Relaxed surfaces of Fe2P (Pnma)

Miller indices refer to the conventional cell with roughly a = 5.8 Å, b = 3.5 Å, c = 6.6 Å. A slab's termination, or an adsorbate's site, needn't be the most stable one. Unless it was free, the lattice is the bulk crystal's, which may come from another functional.

A (210) slab with H added as an adsorbate (32 Fe, 1 H and 16 P atoms, net moment 64.1 μB), relaxed in r2SCAN with the first 24 atoms held:
49
Lattice="6.5416 0 0 0 9.0681 0 0 0 22.2493" pbc="T T F"
P 0.843 0.191 5.708
P 2.428 4.725 5.708
Fe 2.025 2.308 6.225
Fe 1.246 6.842 6.225
Fe 0.349 4.286 6.383
Fe 2.922 8.82 6.383
Fe 6.153 1.93 6.513
Fe 3.66 6.464 6.513
Fe 4.316 4.044 7.02
Fe 5.497 8.578 7.02
P 4.053 1.534 7.08
P 5.759 6.068 7.08
Fe 1.08 0.509 8.224
P 0.823 2.959 8.192
Fe 2.191 5.043 8.224
P 2.448 7.493 8.192
Fe 2.853 2.481 8.668
Fe 0.418 7.015 8.668
Fe 3.705 0.055 8.824
Fe 6.107 4.589 8.824
Fe 5.463 1.959 9.106
Fe 4.35 6.493 9.106
P 4.093 4.098 9.456
P 5.72 8.632 9.456
P 2.446 1.069 10.287
P 0.822 5.605 10.298
Fe 1.081 3.211 10.639
Fe 2.197 7.745 10.654
Fe 0.431 0.586 10.912
Fe 2.833 5.112 10.908
Fe 3.685 2.678 11.086
Fe 6.127 7.212 11.096
Fe 4.321 0.094 11.526
Fe 5.471 4.624 11.494
P 5.711 2.198 11.567
P 4.094 6.729 11.59
P 0.766 8.234 12.649
Fe 2.209 1.165 12.719
P 2.512 3.666 12.66
Fe 1.125 5.722 12.779
Fe 0.401 3.28 13.22
Fe 2.844 7.805 13.307
Fe 6.166 0.918 13.361
Fe 3.629 5.455 13.379
Fe 4.528 2.908 13.529
Fe 5.281 7.486 13.525
P 4.085 0.494 14.04
P 5.696 5.015 14.01
H 2.342 6.339 14.105

A (210) slab (32 Fe and 16 P atoms, net moment 64.6 μB), relaxed in r2SCAN with the first 24 atoms held:
48
Lattice="6.5416 0 0 0 9.0681 0 0 0 22.2493" pbc="T T F"
P 0.843 0.191 5.708
P 2.428 4.725 5.708
Fe 2.025 2.308 6.225
Fe 1.246 6.842 6.225
Fe 0.349 4.286 6.383
Fe 2.922 8.82 6.383
Fe 6.153 1.93 6.513
Fe 3.66 6.464 6.513
Fe 4.316 4.044 7.02
Fe 5.497 8.578 7.02
P 4.053 1.534 7.08
P 5.759 6.068 7.08
Fe 1.08 0.509 8.224
P 0.823 2.959 8.192
Fe 2.191 5.043 8.224
P 2.448 7.493 8.192
Fe 2.853 2.481 8.668
Fe 0.418 7.015 8.668
Fe 3.705 0.055 8.824
Fe 6.107 4.589 8.824
Fe 5.463 1.959 9.106
Fe 4.35 6.493 9.106
P 4.093 4.098 9.456
P 5.72 8.632 9.456
P 2.448 1.07 10.293
P 0.825 5.603 10.292
Fe 1.081 3.206 10.644
Fe 2.191 7.742 10.644
Fe 0.434 0.578 10.921
Fe 2.838 5.112 10.92
Fe 3.691 2.683 11.082
Fe 6.123 7.217 11.082
Fe 4.351 0.122 11.521
Fe 5.464 4.657 11.52
P 5.721 2.206 11.562
P 4.092 6.743 11.561
Fe 2.22 1.129 12.727
P 2.492 3.639 12.666
Fe 1.054 5.662 12.726
P 0.782 8.171 12.666
Fe 0.39 3.245 13.232
Fe 2.881 7.779 13.236
Fe 6.189 0.881 13.364
Fe 3.627 5.416 13.363
Fe 4.516 2.863 13.527
Fe 5.296 7.402 13.524
P 4.112 0.448 14.042
P 5.7 4.981 14.037
